Relaxed crystal structures

LiV6O7 (R-3), relaxed in r2SCAN:
{"group": "R-3", "cell": {"a": 7.868, "c": 7.443}, "sites": [["Li", "3a", 0, 0, 0], ["V", "18f", 0.4306, 0.1433, 0.0066], ["O", "18f", 0.4228, 0.1398, 0.4975], ["O", "3b", 0, 0, 0.5]]}

LiV6O7 (R-3), relaxed in HSE06:
{"group": "R-3", "cell": {"a": 7.922, "c": 7.414}, "sites": [["Li", "3a", 0, 0, 0], ["V", "18f", 0.4299, 0.1437, 0.006], ["O", "18f", 0.4223, 0.1384, 0.4993], ["O", "3b", 0, 0, 0.5]]}

LiMg3V3O7 (R3), relaxed in r2SCAN:
{"group": "R3", "cell": {"a": 7.829, "c": 7.323}, "sites": [["Li", "3a", 0, 0, 0], ["V", "9b", 0.4373, 0.1492, -0.0019], ["Mg", "9b", 0.5743, 0.8553, -0.0114], ["O", "9b", 0.4227, 0.1374, 0.4968], ["O", "9b", 0.5805, 0.8646, 0.4958], ["O", "3a", 0, 0, 0.4837]]}

LiMg6V6O13 (R-3), relaxed in r2SCAN:
{"group": "R-3", "cell": {"a": 10.761, "c": 7.346}, "sites": [["Li", "3a", 0, 0, 0], ["Mg", "18f", 0.3035, 0.0764, -0.0001], ["V", "18f", 0.5413, 0.3853, 0.0006], ["O", "18f", 0.3099, 0.0765, 0.4982], ["O", "18f", 0.5341, 0.386, 0.5022], ["O", "3b", 0, 0, 0.5]]}

LiV6O7 (C2/m), relaxed in r2SCAN:
{"group": "C2/m", "cell": {"a": 13.01, "b": 2.998, "c": 7.417, "beta": 113.68}, "sites": [["Li", "2a", 0, 0, 0], ["V", "4i", 0.1361, 0, 0.4113], ["V", "4i", 0.2854, 0, 0.8483], ["V", "4i", 0.4276, 0, 0.274], ["O", "2c", 0, 0, 0.5], ["O", "4i", 0.148, 0, 0.9359], ["O", "4i", 0.2895, 0, 0.369], ["O", "4i", 0.4308, 0, 0.7917]]}

LiV6O7 (R-3m), relaxed in r2SCAN:
{"group": "R-3m", "cell": {"a": 2.958, "c": 53.169}, "sites": [["Li", "3a", 0, 0, 0], ["V", "6c", 0, 0, 0.2883], ["V", "6c", 0, 0, 0.4272], ["V", "6c", 0, 0, 0.1425], ["O", "6c", 0, 0, 0.3578], ["O", "6c", 0, 0, 0.0702], ["O", "6c", 0, 0, 0.215], ["O", "3b", 0, 0, 0.5]]}
